Relaxed structures from a DFT study of the reaction Hf* + TiCl4(g) → [1 Ti in Hf's place]* + HfCl4(g) at a top Hf atom (originally bonded to 5 O) on bare amorphous HfO2

They can include metastable forms and reference structures, such as a clean host or a free molecule. Learned potentials proposed many of the starting structures, and made any amorphous part.

A slab (H6Hf27O59Ti), relaxed in r2SCAN+rVV10 with the first 49 atoms held:
93
Lattice="11.0452 0 0 -0.3012 10.8186 0 0 0 30" pbc="T T F"
H 3.936 6.808 6
O 4.147 7.473 6.655
H 0.503 1.544 7.021
H 2.618 3.776 7.005
O 1.034 0.885 7.479
O 1.971 3.436 7.627
H 6.892 8.544 7.691
O 1.544 9.102 7.87
O 9.528 8.735 8.066
Hf 3.057 7.979 8.209
H 4.377 10.627 8.22
O 2.018 6.307 8.3
O 4.565 9.685 8.312
O 6.901 8.257 8.61
Hf -0.088 9.996 8.559
O 10.165 4.413 8.75
Hf 2.333 1.742 8.914
O 4.261 1.958 8.916
Hf 1.026 4.792 8.981
H 6.879 6.044 8.958
O 9.872 0.572 9.287
O 6.962 5.309 9.578
O 7.571 2.533 9.751
Hf 8.725 8.243 9.782
O 1.72 0.124 9.932
Hf 5.617 9.168 10.042
O 1.548 3.061 10.13
Hf 8.717 4.309 10.109
O 3.958 7.954 10.117
Hf 5.618 2.347 10.356
O 9.403 6.454 10.389
O 10.53 9.066 10.431
O 5.564 0.263 10.567
Hf 8.797 1.012 10.78
O 7.66 9.826 10.836
O 0.983 5.385 10.872
O 5.046 4.194 10.951
O 6.887 7.56 10.973
O 9.74 2.813 11.216
Hf 6.206 5.764 11.69
O 1.466 8.172 11.661
Hf 0.733 10.249 11.7
Hf -0.152 6.857 11.828
Hf 0.517 3.438 11.92
O 7.726 4.499 11.956
O 4.279 2.079 12.061
O 6.846 1.814 12.203
Hf 3.387 7.977 12.179
O 5.192 9.052 12.168
O 9.935 0.153 12.291
O 4.126 6.131 12.323
O 0.989 1.472 12.376
O 2.842 10.189 12.505
Hf 5.118 0.281 12.629
O 10.319 5.069 12.62
Hf 3.969 3.969 12.715
Hf 7.39 8.721 12.756
O 9.452 8.067 12.883
O 1.994 4.142 13.161
O 6.763 6.901 13.409
O 5.713 4.478 13.616
O 6.647 10.415 13.609
Hf 7.394 3.115 13.675
O 0.497 9.892 13.782
O 0.59 6.793 13.922
Hf 10.705 0.999 14.014
O 10.925 3.081 14.114
O 3.056 8.17 14.265
O 8.705 1.618 14.429
O 4.426 0.423 14.496
O 3.732 3.085 14.605
Hf 10.389 5.122 14.618
O 8.395 4.685 14.691
Hf 10.291 8.543 14.819
O 7.939 8.642 14.949
Hf 2.362 10.228 14.913
Hf 1.81 3.239 15.01
O 1.493 1.227 15.119
O 6.235 2.614 15.231
Hf 7.583 6.511 15.186
Ti 2.05 6.931 15.175
Hf 7.641 10.735 15.3
O 3.357 5.646 15.527
O 9.691 10.409 15.458
O 9.596 6.76 15.627
Hf 4.976 4.328 15.803
O 0.871 4.8 15.853
O 1.096 8.374 15.914
Hf 4.919 1.206 16.318
O 6.275 5.765 16.355
O 6.617 0.231 16.673
O 3.116 10.722 16.655
O 4.451 2.991 17.142
